Relaxed crystal structures

Lu2ZnS4 (Pnma), relaxed in r2SCAN:
{"group": "Pnma", "cell": {"a": 13.235, "b": 7.691, "c": 6.239}, "sites": [["Lu", "4a", 0, 0, 0], ["Lu", "4c", 0.2349, 0.25, 0.4969], ["Zn", "4c", 0.4086, 0.25, 0.9128], ["S", "4c", 0.0714, 0.25, 0.7449], ["S", "4c", 0.41, 0.25, 0.2774], ["S", "8d", 0.1681, 0.5107, 0.2433]]}

Mg2SiTe4 (Pnma), relaxed in r2SCAN:
{"group": "Pnma", "cell": {"a": 14.579, "b": 8.507, "c": 6.83}, "sites": [["Mg", "4a", 0, 0, 0], ["Mg", "4c", 0.2331, 0.25, 0.4961], ["Si", "4c", 0.4123, 0.25, 0.9042], ["Te", "4c", 0.071, 0.25, 0.7469], ["Te", "4c", 0.4079, 0.25, 0.27], ["Te", "8d", 0.1683, 0.5177, 0.2466]]}

MgCdGeSe4 (Pnma), relaxed in r2SCAN:
{"group": "Pnma", "cell": {"a": 13.784, "b": 7.975, "c": 6.396}, "sites": [["Mg", "4a", 0, 0, 0], ["Cd", "4c", 0.2276, 0.25, 0.4946], ["Ge", "4c", 0.4141, 0.25, 0.9083], ["Se", "4c", 0.0689, 0.25, 0.7572], ["Se", "4c", 0.4097, 0.25, 0.273], ["Se", "8d", 0.1636, 0.5181, 0.2439]]}

MgCdSnSe4 (Pnma), relaxed in r2SCAN:
{"group": "Pnma", "cell": {"a": 13.927, "b": 8.048, "c": 6.595}, "sites": [["Mg", "4a", 0, 0, 0], ["Cd", "4c", 0.2279, 0.25, 0.4994], ["Sn", "4c", 0.4138, 0.25, 0.9179], ["Se", "4c", 0.0755, 0.25, 0.7648], ["Se", "4c", 0.4101, 0.25, 0.298], ["Se", "8d", 0.165, 0.5055, 0.2385]]}

MgCdGeSe4 (Pnma), relaxed in r2SCAN:
{"group": "Pnma", "cell": {"a": 13.599, "b": 7.998, "c": 6.444}, "sites": [["Cd", "4a", 0, 0, 0], ["Mg", "4c", 0.2299, 0.25, 0.4958], ["Ge", "4c", 0.4064, 0.25, 0.9135], ["Se", "4c", 0.0673, 0.25, 0.7326], ["Se", "4c", 0.4026, 0.25, 0.276], ["Se", "8d", 0.1735, 0.5204, 0.2508]]}

MgCdGeSe4 (I-4), relaxed in r2SCAN:
{"group": "I-4", "cell": {"a": 5.694, "c": 11.556}, "sites": [["Ge", "2a", 0, 0, 0], ["Mg", "2b", 0, 0, 0.5], ["Cd", "2c", 0, 0.5, 0.25], ["Se", "8g", 0.2584, 0.2049, 0.1261]]}

MgCdGeSe4 (Imma), relaxed in r2SCAN:
{"group": "Imma", "cell": {"a": 7.879, "b": 7.919, "c": 10.95}, "sites": [["Ge", "4a", 0, 0, 0], ["Mg", "4d", 0.25, 0.25, 0.75], ["Cd", "4e", 0, 0.25, 0.3566], ["Se", "8h", 0, 0.9759, 0.2285], ["Se", "8i", 0.2258, 0.25, 0.9968]]}
